Relaxed structures: Pnma SrHfO3(001) on Pn-3m Cu2O(110)

1 cell of SrHfO3(001) on 2 of Cu2O(110), with [100] along [1-10]; the film is strained by +4.1% and +3.8% in the plane and −2.9% along its normal. The learned potential PET-MAD placed the film on the substrate, for up to three pairs of terminations. DFT then relaxed up to 6 Å on each side of the interface, with the rest of the substrate held and the rest of the film rigid, and the same atoms of each slab alone.

The interface (64 Cu, 14 Hf, 74 O and 14 Sr atoms), relaxed in r2SCAN+rVV10:
166
Lattice="0 5.996 0 -8.4796 0 0 0 0 56" pbc="T T F"
Cu -6.662 3.002 6.994
Cu -2.422 3.002 6.994
O -8.43 3.002 7.647
O -4.191 3.002 7.647
O -6.235 0.005 7.676
O -1.995 0.005 7.676
Cu -5.117 1.411 7.805
Cu -0.877 1.411 7.805
Cu -5.115 4.595 7.809
Cu -0.875 4.595 7.809
Cu -7.337 0.005 9.123
Cu -3.097 0.005 9.123
Cu -7.556 2.997 9.31
Cu -3.316 2.997 9.31
O -8.429 0.005 10.623
O -4.189 0.005 10.623
Cu -5.24 1.518 10.666
Cu -1 1.518 10.666
O -6.327 3.004 10.69
O -2.087 3.004 10.69
Cu -5.236 4.486 10.661
Cu -0.996 4.486 10.661
Cu -7.42 0 12.145
Cu -3.18 0 12.145
Cu -7.42 2.998 12.145
Cu -3.18 2.998 12.145
O -6.36 0 13.644
O -2.12 0 13.644
Cu -5.3 1.499 13.644
Cu -1.06 1.499 13.644
O -4.24 2.998 13.644
O 0 2.998 13.644
Cu -5.3 4.497 13.644
Cu -1.06 4.497 13.644
Cu -7.42 0 15.143
Cu -3.18 0 15.143
Cu -7.42 2.998 15.143
Cu -3.18 2.998 15.143
O -4.24 0 16.642
O 0 0 16.642
Cu -5.3 1.499 16.642
Cu -1.06 1.499 16.642
O -6.36 2.998 16.642
O -2.12 2.998 16.642
Cu -5.3 4.497 16.642
Cu -1.06 4.497 16.642
Cu -7.42 0 18.141
Cu -3.18 0 18.141
Cu -7.42 2.998 18.141
Cu -3.18 2.998 18.141
O -6.36 0 19.64
O -2.12 0 19.64
Cu -5.3 1.499 19.64
Cu -1.06 1.499 19.64
O -4.24 2.998 19.64
O 0 2.998 19.64
Cu -5.3 4.497 19.64
Cu -1.06 4.497 19.64
Cu -7.42 0 21.139
Cu -3.18 0 21.139
Cu -7.42 2.998 21.139
Cu -3.18 2.998 21.139
O -4.24 0 22.638
O 0 0 22.638
Cu -5.3 1.499 22.638
Cu -1.06 1.499 22.638
O -6.36 2.998 22.638
O -2.12 2.998 22.638
Cu -5.3 4.497 22.638
Cu -1.06 4.497 22.638
Cu -7.42 0 24.137
Cu -3.18 0 24.137
Cu -7.42 2.998 24.137
Cu -3.18 2.998 24.137
O -6.147 5.982 25.441
Cu -5.13 1.547 25.524
Cu -0.897 1.546 25.517
O -1.925 5.984 25.45
Cu -5.117 4.458 25.577
Cu -0.886 4.463 25.571
O -8.261 3.01 25.804
O -4.014 3.006 25.813
Cu -7.506 0.047 26.679
Cu -3.288 0.046 26.692
Cu -7.534 3.325 27.542
Cu -3.292 3.33 27.552
O -0.459 0.46 27.812
O -4.684 0.441 27.884
Cu -5.473 2.094 28.411
Cu -1.235 2.105 28.388
Cu -5.614 4.916 28.428
Cu -1.365 4.918 28.36
Cu -3.291 0.712 29.031
Cu -7.59 0.763 29.003
O -6.53 3.5 29.195
O -2.253 3.516 29.192
O -6.631 0.904 30.513
O -2.248 0.915 30.485
Hf -6.597 2.772 31.329
Hf -2.392 2.769 31.321
O -4.477 2.861 31.367
Sr -0.293 5.613 31.431
O -0.238 2.997 31.551
Sr -4.538 5.951 31.556
O -2.488 4.61 32.447
O -6.494 4.601 32.459
O -6.442 1.648 33.046
O -2.505 1.651 33.044
O -0.253 5.929 33.896
Sr -4.486 3.028 34.053
Hf -6.645 5.844 34.144
Hf -2.353 5.844 34.142
Sr -0.253 2.654 34.153
O -4.492 5.761 34.334
O -6.857 4.147 35.335
O -2.132 4.137 35.324
O -6.901 1.137 35.748
O -2.09 1.123 35.759
O -4.493 2.722 36.614
Hf -6.615 2.833 36.943
Hf -2.374 2.834 36.944
Sr -0.258 5.625 36.88
Sr -4.494 0.045 37.008
O -0.258 2.934 37.272
O -6.328 4.529 38.141
O -2.662 4.543 38.128
O -6.334 1.532 38.543
O -2.658 1.546 38.554
O -0.259 5.928 39.412
Sr -4.494 3.041 39.678
Hf -6.616 5.831 39.741
Hf -2.376 5.832 39.74
Sr -0.256 2.627 39.804
O -4.493 5.726 40.069
O -6.899 4.135 40.935
O -2.094 4.12 40.923
O -6.901 1.137 41.342
O -2.09 1.123 41.352
O -4.493 2.722 42.207
Hf -6.615 2.833 42.537
Hf -2.374 2.834 42.537
Sr -0.258 5.625 42.474
Sr -4.494 0.045 42.602
O -0.258 2.934 42.865
O -6.328 4.529 43.734
O -2.662 4.543 43.722
O -6.334 1.532 44.137
O -2.658 1.546 44.148
O -0.256 5.94 45.063
Sr -4.499 3.073 45.23
Sr -0.258 2.598 45.383
Hf -6.603 5.863 45.363
Hf -2.394 5.867 45.362
O -4.495 5.702 45.647
O -6.786 3.965 46.318
O -2.209 3.965 46.313
O -6.786 0.97 47.079
O -2.205 0.972 47.079
O -4.495 2.637 47.927
Hf -6.629 3.013 48.008
Hf -2.366 3.014 48.006
O -0.256 2.798 48.169
Sr -4.498 5.89 48.206
Sr -0.259 5.691 48.281
O -6.534 4.639 49.029
O -2.453 4.641 49.029

The strained slab of Pnma SrHfO3(001) alone (14 Hf, 42 O and 14 Sr atoms), relaxed in r2SCAN+rVV10:
70
Lattice="0 5.996 0 -8.4796 0 0 0 0 32" pbc="T T F"
O -6.687 1.074 6.697
O -2.303 1.074 6.7
Sr -4.495 5.975 7.446
Sr -0.256 5.798 7.535
O -4.495 2.909 7.59
Hf -6.602 2.681 7.742
Hf -2.387 2.681 7.745
O -0.255 3.027 7.838
O -6.461 4.725 8.643
O -2.529 4.725 8.642
O -6.449 1.724 9.424
O -2.539 1.724 9.428
O -0.255 5.971 10.096
Sr -4.496 3.09 10.374
Hf -6.63 5.816 10.374
Hf -2.361 5.815 10.376
Sr -0.254 2.61 10.515
O -4.495 5.74 10.658
O -6.866 4.141 11.58
O -2.124 4.134 11.574
O -6.901 1.135 12.013
O -2.09 1.121 12.024
O -4.494 2.72 12.879
Sr -0.258 5.623 13.145
Hf -6.615 2.83 13.208
Hf -2.375 2.832 13.208
Sr -4.494 0.043 13.273
O -0.258 2.932 13.536
O -6.328 4.527 14.405
O -2.662 4.541 14.393
O -6.334 1.53 14.808
O -2.658 1.543 14.819
O -0.259 5.925 15.677
Sr -4.494 3.039 15.943
Hf -6.616 5.829 16.006
Hf -2.376 5.83 16.005
Sr -0.256 2.625 16.069
O -4.493 5.723 16.334
O -6.899 4.132 17.2
O -2.094 4.118 17.188
O -6.901 1.135 17.607
O -2.09 1.121 17.617
O -4.494 2.72 18.472
Sr -0.258 5.623 18.738
Hf -6.615 2.83 18.801
Hf -2.375 2.832 18.802
Sr -4.494 0.043 18.866
O -0.258 2.932 19.13
O -6.328 4.527 19.999
O -2.662 4.541 19.987
O -6.334 1.53 20.402
O -2.658 1.543 20.413
O -0.256 5.938 21.328
Sr -4.499 3.071 21.494
Sr -0.258 2.595 21.647
Hf -6.603 5.861 21.628
Hf -2.394 5.864 21.627
O -4.496 5.7 21.912
O -6.786 3.963 22.583
O -2.209 3.963 22.578
O -6.786 0.968 23.344
O -2.205 0.969 23.344
O -4.496 2.635 24.192
Hf -6.63 3.01 24.273
Hf -2.366 3.012 24.271
O -0.256 2.796 24.433
Sr -0.259 5.688 24.546
Sr -4.498 5.888 24.471
O -6.534 4.637 25.294
O -2.453 4.639 25.294

The interface (64 Cu, 14 Hf, 74 O and 14 Sr atoms), relaxed in r2SCAN+rVV10:
166
Lattice="0 5.996 0 -8.4796 0 0 0 0 56" pbc="T T F"
Cu -6.662 3.002 6.883
Cu -2.422 3.002 6.883
O -8.43 3.002 7.536
O -4.191 3.002 7.536
O -6.235 0.005 7.565
O -1.995 0.005 7.565
Cu -5.117 1.411 7.694
Cu -0.877 1.411 7.694
Cu -5.115 4.595 7.698
Cu -0.875 4.595 7.698
Cu -7.337 0.005 9.012
Cu -3.097 0.005 9.012
Cu -7.556 2.997 9.199
Cu -3.316 2.997 9.199
O -8.429 0.005 10.512
O -4.189 0.005 10.512
Cu -5.236 4.486 10.55
Cu -0.996 4.486 10.55
Cu -5.24 1.518 10.555
Cu -1 1.518 10.555
O -6.327 3.004 10.579
O -2.087 3.004 10.579
Cu -7.42 0 12.034
Cu -3.18 0 12.034
Cu -7.42 2.998 12.034
Cu -3.18 2.998 12.034
O -6.36 0 13.533
O -2.12 0 13.533
Cu -5.3 1.499 13.533
Cu -1.06 1.499 13.533
O -4.24 2.998 13.533
O 0 2.998 13.533
Cu -5.3 4.497 13.533
Cu -1.06 4.497 13.533
Cu -7.42 0 15.032
Cu -3.18 0 15.032
Cu -7.42 2.998 15.032
Cu -3.18 2.998 15.032
O -4.24 0 16.531
O 0 0 16.531
Cu -5.3 1.499 16.531
Cu -1.06 1.499 16.531
O -6.36 2.998 16.531
O -2.12 2.998 16.531
Cu -5.3 4.497 16.531
Cu -1.06 4.497 16.531
Cu -7.42 0 18.03
Cu -3.18 0 18.03
Cu -7.42 2.998 18.03
Cu -3.18 2.998 18.03
O -6.36 0 19.529
O -2.12 0 19.529
Cu -5.3 1.499 19.529
Cu -1.06 1.499 19.529
O -4.24 2.998 19.529
O 0 2.998 19.529
Cu -5.3 4.497 19.529
Cu -1.06 4.497 19.529
Cu -7.42 0 21.028
Cu -3.18 0 21.028
Cu -7.42 2.998 21.028
Cu -3.18 2.998 21.028
O -4.24 0 22.527
O 0 0 22.527
Cu -5.3 1.499 22.527
Cu -1.06 1.499 22.527
O -6.36 2.998 22.527
O -2.12 2.998 22.527
Cu -5.3 4.497 22.527
Cu -1.06 4.497 22.527
Cu -7.42 0 24.026
Cu -3.18 0 24.026
Cu -7.42 2.998 24.026
Cu -3.18 2.998 24.026
O -1.941 0.074 25.356
Cu -0.934 1.628 25.427
Cu -5.172 4.378 25.438
O -6.183 5.93 25.359
Cu -5.135 1.45 25.454
Cu -0.893 4.556 25.456
O -4.051 2.92 25.668
O -8.293 3.084 25.666
Cu -7.527 0.201 26.587
Cu -3.28 5.818 26.589
Cu -7.506 2.957 27.381
Cu -3.284 3.051 27.397
O -0.394 0.338 27.871
O -4.614 5.696 27.878
Cu -5.638 1.224 28.265
Cu -1.416 4.807 28.282
Cu -1.235 1.946 28.366
Cu -5.479 4.097 28.358
Cu -3.294 0.491 28.914
Cu -7.566 5.568 28.919
O -6.549 2.647 29.012
O -2.326 3.377 29.031
O -2.478 0.995 30.441
O -6.668 5.016 30.368
Hf -2.451 2.89 31.197
Hf -6.725 3.124 31.184
O -0.289 2.824 31.259
O -4.534 3.13 31.401
Sr -4.615 5.88 31.407
Sr -0.344 0.158 31.485
O -2.253 4.698 32.371
O -6.642 1.347 32.489
O -6.849 4.302 32.817
O -2.356 1.778 32.941
O -4.536 5.951 33.863
Sr -4.588 2.916 34.02
Sr -0.422 3.179 33.961
Hf -2.471 0.002 34.064
Hf -6.649 5.955 34.087
O -0.302 5.987 34.241
O -2.613 4.262 35.217
O -6.361 4.359 35.382
O -6.387 1.283 35.661
O -2.719 1.269 35.672
O -0.315 2.868 36.527
Sr -4.551 5.771 36.793
Sr -0.315 0.191 36.921
Hf -6.673 2.978 36.856
Hf -2.434 2.98 36.857
O -4.55 3.08 37.185
O -2.147 4.689 38.042
O -6.96 4.675 38.054
O -6.955 1.678 38.457
O -2.15 1.691 38.468
O -4.55 0.077 39.326
Sr -0.314 3.187 39.591
Sr -4.553 2.773 39.717
Hf -6.672 5.977 39.654
Hf -2.433 5.978 39.654
O -0.315 5.871 39.983
O -6.389 4.28 40.848
O -2.715 4.266 40.836
O -6.387 1.283 41.255
O -2.719 1.269 41.266
O -0.315 2.868 42.121
Hf -6.673 2.978 42.45
Sr -4.551 5.771 42.387
Sr -0.315 0.191 42.515
Hf -2.434 2.98 42.45
O -4.55 3.08 42.778
O -6.96 4.675 43.648
O -2.147 4.689 43.635
O -6.955 1.678 44.05
O -2.15 1.691 44.061
O -4.533 5.962 44.944
Sr -0.306 3.155 45.223
Hf -2.423 0.023 45.268
Sr -4.555 2.861 45.295
Hf -6.677 5.952 45.257
O -0.309 5.932 45.559
O -2.558 4.127 46.261
O -6.256 1.532 46.541
O -6.545 4.551 46.766
O -2.654 1.164 46.989
O -0.302 2.812 47.865
Hf -2.446 3.208 47.974
Sr -0.361 0.094 48.128
Hf -6.602 2.656 48.06
Sr -4.592 5.871 48.139
O -4.548 3.095 48.216
O -2.314 4.848 48.967
O -6.698 1.052 49.126

The strained slab of Pnma SrHfO3(001) alone (14 Hf, 42 O and 14 Sr atoms), relaxed in r2SCAN+rVV10:
70
Lattice="0 5.996 0 -8.4796 0 0 0 0 32" pbc="T T F"
O -2.555 1.138 6.635
O -6.704 4.853 6.561
Sr -0.291 0.099 7.471
O -0.315 2.83 7.496
Sr -4.561 5.897 7.513
Hf -2.446 2.76 7.643
Hf -6.734 3.241 7.605
O -4.557 3.129 7.741
O -2.216 4.799 8.614
O -6.702 1.254 8.736
O -6.937 4.253 9.22
O -2.362 1.84 9.351
O -4.538 5.96 10.083
Sr -0.422 3.162 10.331
Hf -2.461 5.96 10.338
Sr -4.589 2.894 10.395
Hf -6.659 5.981 10.371
O -0.308 5.988 10.602
O -2.628 4.254 11.504
O -6.332 4.368 11.696
O -6.39 1.287 11.964
O -2.722 1.274 11.975
O -0.318 2.872 12.83
Sr -4.554 5.775 13.096
Sr -0.318 0.195 13.224
Hf -6.676 2.983 13.159
Hf -2.437 2.984 13.16
O -4.553 3.084 13.488
O -2.15 4.693 14.345
O -6.963 4.679 14.357
O -6.957 1.682 14.76
O -2.153 1.696 14.771
O -4.553 0.082 15.629
Sr -0.317 3.191 15.894
Sr -4.556 2.777 16.02
Hf -6.675 5.981 15.957
Hf -2.436 5.982 15.957
O -0.318 5.875 16.286
O -2.718 4.27 17.139
O -6.392 4.285 17.151
O -6.39 1.287 17.558
O -2.722 1.274 17.569
O -0.318 2.872 18.424
Sr -4.554 5.775 18.69
Sr -0.318 0.195 18.818
Hf -6.676 2.983 18.753
Hf -2.437 2.984 18.753
O -4.553 3.084 19.081
O -2.15 4.693 19.938
O -6.963 4.679 19.95
O -6.957 1.682 20.353
O -2.153 1.696 20.364
O -4.536 5.966 21.247
Sr -0.309 3.159 21.526
Hf -2.425 0.028 21.571
Sr -4.558 2.865 21.598
Hf -6.68 5.957 21.56
O -0.312 5.937 21.862
O -2.561 4.132 22.564
O -6.259 1.536 22.844
O -6.548 4.555 23.069
O -2.657 1.168 23.293
O -0.305 2.816 24.168
Hf -2.449 3.213 24.277
Sr -0.363 0.099 24.431
Hf -6.605 2.661 24.363
Sr -4.595 5.875 24.442
O -4.551 3.1 24.519
O -2.317 4.852 25.27
O -6.701 1.056 25.429
